Relaxed structures from a DFT study of BuNH2 adsorbed on bare β-Mo2N(001)

They can include metastable forms and reference structures, such as a clean host or a free molecule. Learned potentials proposed many of the starting structures, and made any amorphous part.

A slab (C4H11Mo64N33), relaxed in r2SCAN+rVV10 with the first 48 atoms held:
112
Lattice="12.0144 0 0 0 12.0144 0 0 0 27" pbc="T T F"
Mo 3.004 0 5
Mo 9.011 0 5
Mo 0 3.004 5
Mo 6.007 3.004 5
Mo 3.004 6.007 5
Mo 9.011 6.007 5
Mo 0 9.011 5
Mo 6.007 9.011 5
N 4.505 1.502 5.111
N 10.513 1.502 5.111
N 1.502 4.505 5.111
N 7.509 4.505 5.111
N 4.505 7.509 5.111
N 10.513 7.509 5.111
N 1.502 10.513 5.111
N 7.509 10.513 5.111
Mo 0 0 5.221
Mo 6.007 0 5.221
Mo 3.004 3.004 5.221
Mo 9.011 3.004 5.221
Mo 0 6.007 5.221
Mo 6.007 6.007 5.221
Mo 3.004 9.011 5.221
Mo 9.011 9.011 5.221
Mo 1.502 1.502 6.975
Mo 7.509 1.502 6.975
Mo 4.505 4.505 6.975
Mo 10.513 4.505 6.975
Mo 1.502 7.509 6.975
Mo 7.509 7.509 6.975
Mo 4.505 10.513 6.975
Mo 10.513 10.513 6.975
N 3.004 0 7.085
N 9.011 0 7.085
N 0 3.004 7.085
N 6.007 3.004 7.085
N 3.004 6.007 7.085
N 9.011 6.007 7.085
N 0 9.011 7.085
N 6.007 9.011 7.085
Mo 4.505 1.502 7.196
Mo 10.513 1.502 7.196
Mo 1.502 4.505 7.196
Mo 7.509 4.505 7.196
Mo 4.505 7.509 7.196
Mo 10.513 7.509 7.196
Mo 1.502 10.513 7.196
Mo 7.509 10.513 7.196
N 4.504 10.514 9.029
N 1.505 1.5 9.082
N 7.501 1.497 9.073
N 4.506 4.503 9.079
N 10.511 4.504 9.088
N 1.508 7.515 9.082
N 7.506 7.511 9.083
N 10.512 10.514 9.079
Mo 0 0.003 9.185
Mo 3.005 2.998 9.192
Mo 9.002 2.997 9.191
Mo 0.006 6.013 9.191
Mo 6.013 6.006 9.184
Mo 3.023 9.031 9.174
Mo 9.012 9.007 9.186
Mo 5.986 11.998 9.163
Mo 9.011 0.003 9.304
Mo 0.002 3.005 9.309
Mo 6.01 3.007 9.304
Mo 3.002 6.006 9.305
Mo 9.012 6.008 9.309
Mo 5.996 9.023 9.32
Mo 12.013 9.01 9.305
Mo 3.011 12.005 9.321
Mo 4.517 1.508 10.972
Mo 10.523 1.502 10.971
Mo 1.506 4.497 10.972
Mo 7.513 4.517 10.965
Mo 4.496 7.488 10.968
Mo 10.507 7.512 10.971
Mo 1.482 10.502 10.968
Mo 7.529 10.521 10.967
Mo 1.505 1.494 11.069
Mo 7.551 1.542 11.068
Mo 4.504 4.516 11.066
Mo 10.521 4.512 11.074
Mo 1.47 7.477 11.071
Mo 7.492 7.527 11.072
Mo 4.488 10.512 11.124
Mo 10.508 10.517 11.068
N 6.034 0.005 11.285
N 2.982 8.989 11.317
N 12.013 -0.001 11.367
N 3.005 3.004 11.37
N 9.032 3.023 11.379
N 6.011 6.006 11.369
N 12.006 5.997 11.383
N 9.015 9.008 11.367
H 4.777 1.164 13.273
H 7.041 2.117 13.429
N 4.439 10.381 13.401
H 3.83 9.572 13.516
H 5.362 10.073 13.692
H 6.708 11.663 13.84
H 2.955 11.729 13.97
C 4.86 0.673 14.261
C 3.965 11.465 14.297
C 7.19 1.644 14.416
C 6.33 0.397 14.545
H 8.251 1.425 14.536
H 4.467 1.406 14.973
H 6.908 2.409 15.144
H 3.906 11.088 15.326
H 6.433 11.984 15.55

A slab (C4H11Mo64N33), relaxed in r2SCAN+rVV10 with the first 48 atoms held:
112
Lattice="12.0144 0 0 0 12.0144 0 0 0 27" pbc="T T F"
Mo 3.004 0 5
Mo 9.011 0 5
Mo 0 3.004 5
Mo 6.007 3.004 5
Mo 3.004 6.007 5
Mo 9.011 6.007 5
Mo 0 9.011 5
Mo 6.007 9.011 5
N 4.505 1.502 5.111
N 10.513 1.502 5.111
N 1.502 4.505 5.111
N 7.509 4.505 5.111
N 4.505 7.509 5.111
N 10.513 7.509 5.111
N 1.502 10.513 5.111
N 7.509 10.513 5.111
Mo 0 0 5.221
Mo 6.007 0 5.221
Mo 3.004 3.004 5.221
Mo 9.011 3.004 5.221
Mo 0 6.007 5.221
Mo 6.007 6.007 5.221
Mo 3.004 9.011 5.221
Mo 9.011 9.011 5.221
Mo 1.502 1.502 6.975
Mo 7.509 1.502 6.975
Mo 4.505 4.505 6.975
Mo 10.513 4.505 6.975
Mo 1.502 7.509 6.975
Mo 7.509 7.509 6.975
Mo 4.505 10.513 6.975
Mo 10.513 10.513 6.975
N 3.004 0 7.085
N 9.011 0 7.085
N 0 3.004 7.085
N 6.007 3.004 7.085
N 3.004 6.007 7.085
N 9.011 6.007 7.085
N 0 9.011 7.085
N 6.007 9.011 7.085
Mo 4.505 1.502 7.196
Mo 10.513 1.502 7.196
Mo 1.502 4.505 7.196
Mo 7.509 4.505 7.196
Mo 4.505 7.509 7.196
Mo 10.513 7.509 7.196
Mo 1.502 10.513 7.196
Mo 7.509 10.513 7.196
N 4.504 10.513 9.028
N 1.505 1.498 9.077
N 7.502 1.497 9.082
N 4.505 4.503 9.077
N 10.513 4.505 9.087
N 1.506 7.515 9.081
N 7.507 7.51 9.084
N 10.513 10.513 9.079
Mo 0.002 0.001 9.187
Mo 3.006 2.998 9.183
Mo 9.005 2.999 9.191
Mo 0.006 6.014 9.192
Mo 6.013 6.005 9.185
Mo 3.019 9.028 9.174
Mo 9.012 9.005 9.184
Mo 5.987 12 9.18
Mo 9.011 0 9.305
Mo 0 3.004 9.308
Mo 6.009 3.006 9.305
Mo 3.002 6.007 9.303
Mo 9.011 6.007 9.31
Mo 0 9.011 9.306
Mo 5.997 9.024 9.32
Mo 3.013 12.006 9.322
Mo 4.512 1.511 10.972
Mo 10.518 1.5 10.972
Mo 1.502 4.5 10.972
Mo 7.509 4.511 10.97
Mo 4.494 7.488 10.968
Mo 10.507 7.509 10.972
Mo 1.486 10.499 10.966
Mo 7.53 10.52 10.97
Mo 1.495 1.502 11.065
Mo 7.545 1.529 11.07
Mo 4.508 4.521 11.065
Mo 10.517 4.503 11.074
Mo 1.478 7.479 11.07
Mo 7.495 7.525 11.072
Mo 4.512 10.519 11.123
Mo 10.51 10.514 11.069
N 6.035 0.012 11.321
N 2.994 8.997 11.318
N 12.013 -0.001 11.37
N 3.003 3.008 11.351
N 9.024 3.016 11.381
N 6.013 6.009 11.369
N 12.005 5.997 11.38
N 9.014 9.008 11.366
H 4.246 1.069 13.265
N 4.472 10.485 13.396
H 4.343 9.498 13.6
H 2.516 11.197 13.563
H 5.404 10.725 13.727
H 1.92 1.563 13.854
H 3.572 3.466 13.957
C 3.455 11.282 14.126
C 3.853 0.724 14.241
C 2.69 1.616 14.642
H 4.687 0.835 14.944
C 3.101 3.063 14.858
H 2.239 3.691 15.09
H 3.285 10.866 15.125
H 2.216 1.216 15.546
H 3.816 3.15 15.68

A slab (C4H11Mo64N33), relaxed in r2SCAN+rVV10 with the first 48 atoms held:
112
Lattice="12.0144 0 0 0 12.0144 0 0 0 27" pbc="T T F"
Mo 3.004 0 5
Mo 9.011 0 5
Mo 0 3.004 5
Mo 6.007 3.004 5
Mo 3.004 6.007 5
Mo 9.011 6.007 5
Mo 0 9.011 5
Mo 6.007 9.011 5
N 4.505 1.502 5.111
N 10.513 1.502 5.111
N 1.502 4.505 5.111
N 7.509 4.505 5.111
N 4.505 7.509 5.111
N 10.513 7.509 5.111
N 1.502 10.513 5.111
N 7.509 10.513 5.111
Mo 0 0 5.221
Mo 6.007 0 5.221
Mo 3.004 3.004 5.221
Mo 9.011 3.004 5.221
Mo 0 6.007 5.221
Mo 6.007 6.007 5.221
Mo 3.004 9.011 5.221
Mo 9.011 9.011 5.221
Mo 1.502 1.502 6.975
Mo 7.509 1.502 6.975
Mo 4.505 4.505 6.975
Mo 10.513 4.505 6.975
Mo 1.502 7.509 6.975
Mo 7.509 7.509 6.975
Mo 4.505 10.513 6.975
Mo 10.513 10.513 6.975
N 3.004 0 7.085
N 9.011 0 7.085
N 0 3.004 7.085
N 6.007 3.004 7.085
N 3.004 6.007 7.085
N 9.011 6.007 7.085
N 0 9.011 7.085
N 6.007 9.011 7.085
Mo 4.505 1.502 7.196
Mo 10.513 1.502 7.196
Mo 1.502 4.505 7.196
Mo 7.509 4.505 7.196
Mo 4.505 7.509 7.196
Mo 10.513 7.509 7.196
Mo 1.502 10.513 7.196
Mo 7.509 10.513 7.196
N 4.504 10.513 9.029
N 1.505 1.499 9.078
N 7.502 1.498 9.081
N 4.506 4.503 9.077
N 10.513 4.506 9.087
N 1.507 7.515 9.081
N 7.506 7.51 9.083
N 10.513 10.513 9.079
Mo 0.001 0.002 9.186
Mo 3.006 2.998 9.186
Mo 9.004 2.999 9.191
Mo 0.006 6.015 9.191
Mo 6.013 6.006 9.185
Mo 3.02 9.027 9.175
Mo 9.012 9.005 9.184
Mo 5.987 12 9.178
Mo 9.011 0 9.304
Mo 0 3.004 9.308
Mo 6.011 3.007 9.304
Mo 3.003 6.007 9.304
Mo 9.011 6.007 9.31
Mo -0.001 9.011 9.305
Mo 5.997 9.024 9.321
Mo 3.012 12.005 9.321
Mo 4.513 1.511 10.97
Mo 10.518 1.5 10.971
Mo 1.502 4.5 10.972
Mo 7.509 4.511 10.97
Mo 4.495 7.49 10.97
Mo 10.507 7.509 10.972
Mo 1.486 10.5 10.966
Mo 7.531 10.52 10.97
Mo 1.496 1.5 11.065
Mo 7.546 1.529 11.068
Mo 4.504 4.521 11.066
Mo 10.516 4.503 11.073
Mo 1.476 7.479 11.07
Mo 7.494 7.525 11.072
Mo 4.508 10.523 11.124
Mo 10.51 10.515 11.068
N 6.037 0.01 11.316
N 2.993 8.997 11.32
N 12.013 -0.001 11.37
N 3.002 3.007 11.355
N 9.024 3.016 11.382
N 6.012 6.008 11.369
N 12.005 5.996 11.38
N 9.015 9.008 11.366
H 4.454 1.118 13.23
N 4.456 10.501 13.398
H 4.207 9.534 13.596
H 2.59 11.416 13.596
H 5.41 10.622 13.732
H 4.064 3.547 13.919
H 2.226 1.826 14.006
C 3.544 11.409 14.138
C 4.093 0.801 14.228
C 3.063 1.806 14.718
H 4.987 0.82 14.864
C 3.637 3.207 14.868
H 3.357 11.024 15.147
H 2.869 3.923 15.163
H 4.433 3.23 15.617
H 2.645 1.465 15.672

A slab (C4H11Mo64N33), relaxed in r2SCAN+rVV10 with the first 48 atoms held:
112
Lattice="12.0144 0 0 0 12.0144 0 0 0 27" pbc="T T F"
Mo 3.004 0 5
Mo 9.011 0 5
Mo 0 3.004 5
Mo 6.007 3.004 5
Mo 3.004 6.007 5
Mo 9.011 6.007 5
Mo 0 9.011 5
Mo 6.007 9.011 5
N 4.505 1.502 5.111
N 10.513 1.502 5.111
N 1.502 4.505 5.111
N 7.509 4.505 5.111
N 4.505 7.509 5.111
N 10.513 7.509 5.111
N 1.502 10.513 5.111
N 7.509 10.513 5.111
Mo 0 0 5.221
Mo 6.007 0 5.221
Mo 3.004 3.004 5.221
Mo 9.011 3.004 5.221
Mo 0 6.007 5.221
Mo 6.007 6.007 5.221
Mo 3.004 9.011 5.221
Mo 9.011 9.011 5.221
Mo 1.502 1.502 6.975
Mo 7.509 1.502 6.975
Mo 4.505 4.505 6.975
Mo 10.513 4.505 6.975
Mo 1.502 7.509 6.975
Mo 7.509 7.509 6.975
Mo 4.505 10.513 6.975
Mo 10.513 10.513 6.975
N 3.004 0 7.085
N 9.011 0 7.085
N 0 3.004 7.085
N 6.007 3.004 7.085
N 3.004 6.007 7.085
N 9.011 6.007 7.085
N 0 9.011 7.085
N 6.007 9.011 7.085
Mo 4.505 1.502 7.196
Mo 10.513 1.502 7.196
Mo 1.502 4.505 7.196
Mo 7.509 4.505 7.196
Mo 4.505 7.509 7.196
Mo 10.513 7.509 7.196
Mo 1.502 10.513 7.196
Mo 7.509 10.513 7.196
N 1.502 1.503 9.028
N 7.511 1.502 9.077
N 4.5 4.501 9.081
N 10.516 4.503 9.078
N 1.501 7.509 9.079
N 7.509 7.509 9.087
N 4.504 10.515 9.083
N 10.517 10.52 9.081
Mo 0.014 0.021 9.179
Mo 2.987 2.988 9.174
Mo 9.016 3.002 9.185
Mo 6 6.001 9.192
Mo 12.013 6.006 9.186
Mo 3.009 9.01 9.184
Mo 9.015 9.017 9.191
Mo 6.009 12.009 9.185
Mo 2.99 0.01 9.32
Mo 0.009 2.994 9.322
Mo 6.008 3.005 9.304
Mo 3.003 6.008 9.306
Mo 9.01 6.007 9.308
Mo 0 9.011 9.304
Mo 6.007 9.011 9.31
Mo 9.008 12.012 9.305
Mo 4.526 1.513 10.969
Mo 10.504 1.495 10.971
Mo 1.515 4.521 10.966
Mo 7.515 4.506 10.972
Mo 4.505 7.514 10.972
Mo 10.514 7.504 10.971
Mo 1.495 10.491 10.97
Mo 7.504 10.513 10.97
Mo 1.495 1.496 11.123
Mo 7.494 1.501 11.066
Mo 4.535 4.53 11.07
Mo 10.513 4.512 11.065
Mo 1.5 7.511 11.069
Mo 7.511 7.505 11.073
Mo 4.489 10.527 11.072
Mo 10.485 10.476 11.069
N 3.017 3.014 11.319
N 12.003 11.986 11.319
N 9.007 3.005 11.354
N 0.001 6.008 11.37
N 6.018 6.017 11.38
N 3.006 9.007 11.366
N 8.998 8.998 11.381
N 6.006 12.01 11.369
H 10.923 1.651 13.248
N 1.528 1.537 13.396
H 2.506 1.728 13.595
H 0.711 3.449 13.584
H 1.349 0.592 13.727
H 8.506 2.183 13.944
H 10.321 3.929 13.946
C 0.673 2.501 14.134
C 11.255 2.024 14.237
C 10.304 3.119 14.691
H 11.191 1.154 14.903
C 8.879 2.623 14.874
H 1.074 2.677 15.139
H 8.206 3.436 15.148
H 10.675 3.561 15.623
H 8.825 1.857 15.652

A slab (C4H11Mo64N33), relaxed in rev-vdW-DF2 with the first 48 atoms held:
112
Lattice="12.0456 0 0 0 12.0456 0 0 0 27.0702" pbc="T T F"
Mo 3.012 0 5.013
Mo 9.034 0 5.013
Mo 0 3.012 5.013
Mo 6.023 3.012 5.013
Mo 3.012 6.023 5.013
Mo 9.034 6.023 5.013
Mo 0 9.034 5.013
Mo 6.023 9.034 5.013
N 4.517 1.506 5.124
N 10.54 1.506 5.124
N 1.506 4.517 5.124
N 7.529 4.517 5.124
N 4.517 7.529 5.124
N 10.54 7.529 5.124
N 1.506 10.54 5.124
N 7.529 10.54 5.124
Mo 0 0 5.235
Mo 6.023 0 5.235
Mo 3.012 3.012 5.235
Mo 9.034 3.012 5.235
Mo 0 6.023 5.235
Mo 6.023 6.023 5.235
Mo 3.012 9.034 5.235
Mo 9.034 9.034 5.235
Mo 1.506 1.506 6.993
Mo 7.529 1.506 6.993
Mo 4.517 4.517 6.993
Mo 10.54 4.517 6.993
Mo 1.506 7.529 6.993
Mo 7.529 7.529 6.993
Mo 4.517 10.54 6.993
Mo 10.54 10.54 6.993
N 3.012 0 7.103
N 9.034 0 7.103
N 0 3.012 7.103
N 6.023 3.012 7.103
N 3.012 6.023 7.103
N 9.034 6.023 7.103
N 0 9.034 7.103
N 6.023 9.034 7.103
Mo 4.517 1.506 7.215
Mo 10.54 1.506 7.215
Mo 1.506 4.517 7.215
Mo 7.529 4.517 7.215
Mo 4.517 7.529 7.215
Mo 10.54 7.529 7.215
Mo 1.506 10.54 7.215
Mo 7.529 10.54 7.215
N 1.509 1.504 9.108
N 7.523 1.503 9.104
N 4.517 4.515 9.105
N 10.54 4.517 9.111
N 1.51 7.533 9.106
N 7.525 7.531 9.109
N 4.516 10.541 9.057
N 10.54 10.541 9.104
Mo 0 0.003 9.207
Mo 3.013 3.006 9.214
Mo 9.03 3.009 9.212
Mo 0.006 6.028 9.213
Mo 6.028 6.023 9.206
Mo 3.026 9.049 9.195
Mo 9.034 9.03 9.207
Mo 6.003 12.03 9.201
Mo 9.034 0 9.324
Mo 0.001 3.012 9.329
Mo 6.024 3.013 9.323
Mo 3.011 6.022 9.325
Mo 9.034 6.024 9.329
Mo -0.001 9.034 9.325
Mo 6.013 9.046 9.34
Mo 3.019 12.037 9.34
Mo 4.526 1.516 11.012
Mo 10.545 1.506 11.011
Mo 1.507 4.511 11.012
Mo 7.531 4.524 11.006
Mo 4.509 7.509 11.007
Mo 10.536 7.529 11.011
Mo 1.489 10.531 11.007
Mo 7.551 10.546 11.009
Mo 1.506 1.499 11.102
Mo 7.561 1.532 11.098
Mo 4.516 4.527 11.099
Mo 10.542 4.518 11.105
Mo 1.48 7.503 11.103
Mo 7.516 7.54 11.105
Mo 10.539 10.541 11.1
Mo 4.511 10.547 11.158
N 6.049 0.007 11.333
N 2.997 9.019 11.334
N 12.043 0 11.385
N 3.011 3.013 11.388
N 9.046 3.023 11.399
N 6.027 6.021 11.386
N 12.037 6.013 11.397
N 9.039 9.031 11.383
H 4.703 1.171 13.323
N 4.463 10.409 13.43
H 3.914 9.548 13.551
H 6.959 2.271 13.738
H 5.415 10.176 13.734
H 2.882 11.686 13.936
H 6.685 11.839 14.044
C 4.732 0.69 14.33
C 3.895 11.468 14.312
C 6.19 0.495 14.74
C 6.978 1.802 14.741
H 4.242 1.415 15.002
H 8.03 1.643 15.018
H 3.803 11.076 15.342
H 6.544 2.535 15.439
H 6.226 0.03 15.742

A slab (C4H11Mo64N33), relaxed in vdW-DF2 with the first 48 atoms held:
112
Lattice="12.3616 0 0 0 12.3616 0 0 0 27.7803" pbc="T T F"
Mo 3.091 0 5.144
Mo 9.271 0 5.144
Mo 0 3.091 5.144
Mo 6.181 3.091 5.144
Mo 3.091 6.181 5.144
Mo 9.271 6.181 5.144
Mo 0 9.271 5.144
Mo 6.181 9.271 5.144
N 4.635 1.545 5.259
N 10.817 1.545 5.259
N 1.545 4.635 5.259
N 7.726 4.635 5.259
N 4.635 7.726 5.259
N 10.817 7.726 5.259
N 1.545 10.817 5.259
N 7.726 10.817 5.259
Mo 0 0 5.372
Mo 6.181 0 5.372
Mo 3.091 3.091 5.372
Mo 9.271 3.091 5.372
Mo 0 6.181 5.372
Mo 6.181 6.181 5.372
Mo 3.091 9.271 5.372
Mo 9.271 9.271 5.372
Mo 1.545 1.545 7.177
Mo 7.726 1.545 7.177
Mo 4.635 4.635 7.177
Mo 10.817 4.635 7.177
Mo 1.545 7.726 7.177
Mo 7.726 7.726 7.177
Mo 4.635 10.817 7.177
Mo 10.817 10.817 7.177
N 3.091 0 7.29
N 9.271 0 7.29
N 0 3.091 7.29
N 6.181 3.091 7.29
N 3.091 6.181 7.29
N 9.271 6.181 7.29
N 0 9.271 7.29
N 6.181 9.271 7.29
Mo 4.635 1.545 7.404
Mo 10.817 1.545 7.404
Mo 1.545 4.635 7.404
Mo 7.726 4.635 7.404
Mo 4.635 7.726 7.404
Mo 10.817 7.726 7.404
Mo 1.545 10.817 7.404
Mo 7.726 10.817 7.404
N 4.634 10.817 9.305
N 1.549 1.542 9.362
N 7.717 1.538 9.361
N 4.636 4.633 9.357
N 10.818 4.637 9.369
N 1.554 7.734 9.358
N 7.722 7.73 9.362
Mo 3.109 9.29 9.442
N 10.816 10.817 9.356
Mo 0.001 0.003 9.459
Mo 3.09 3.085 9.465
Mo 9.267 3.087 9.465
Mo 0.009 6.189 9.467
Mo 6.187 6.182 9.458
Mo 9.27 9.266 9.458
Mo 6.154 12.338 9.461
Mo 9.275 0.004 9.612
Mo 0.001 3.09 9.62
Mo 6.186 3.096 9.613
Mo 3.088 6.179 9.613
Mo 9.272 6.181 9.62
Mo 6.171 9.285 9.635
Mo 12.36 9.269 9.614
Mo 3.1 12.352 9.635
Mo 10.824 1.543 11.319
Mo 4.649 1.564 11.317
Mo 1.549 4.625 11.32
Mo 7.726 4.643 11.317
Mo 4.621 7.704 11.315
Mo 10.808 7.729 11.32
Mo 1.528 10.801 11.316
Mo 7.753 10.828 11.319
Mo 1.549 1.534 11.412
Mo 7.771 1.584 11.406
Mo 4.636 4.648 11.407
Mo 10.817 4.635 11.417
Mo 1.504 7.685 11.411
Mo 7.71 7.74 11.414
Mo 10.819 10.819 11.408
Mo 4.64 10.833 11.471
N 6.218 0.021 11.647
N 3.073 9.252 11.625
N -0.001 0 11.694
N 3.092 3.092 11.695
N 9.288 3.106 11.714
N 6.185 6.18 11.694
N 12.347 6.163 11.712
N 9.276 9.269 11.69
N 4.602 10.652 13.817
H 4.848 1.11 13.86
H 4.064 9.789 13.924
H 5.551 10.419 14.114
H 7.118 2.252 14.437
H 3.016 11.906 14.402
H 6.843 12.12 14.582
C 4.857 0.607 14.839
C 4.024 11.684 14.763
C 6.318 0.407 15.293
C 7.091 1.735 15.403
H 4.348 1.288 15.53
H 8.122 1.567 15.721
H 3.94 11.241 15.762
H 6.617 2.409 16.123
H 6.328 12.253 16.262
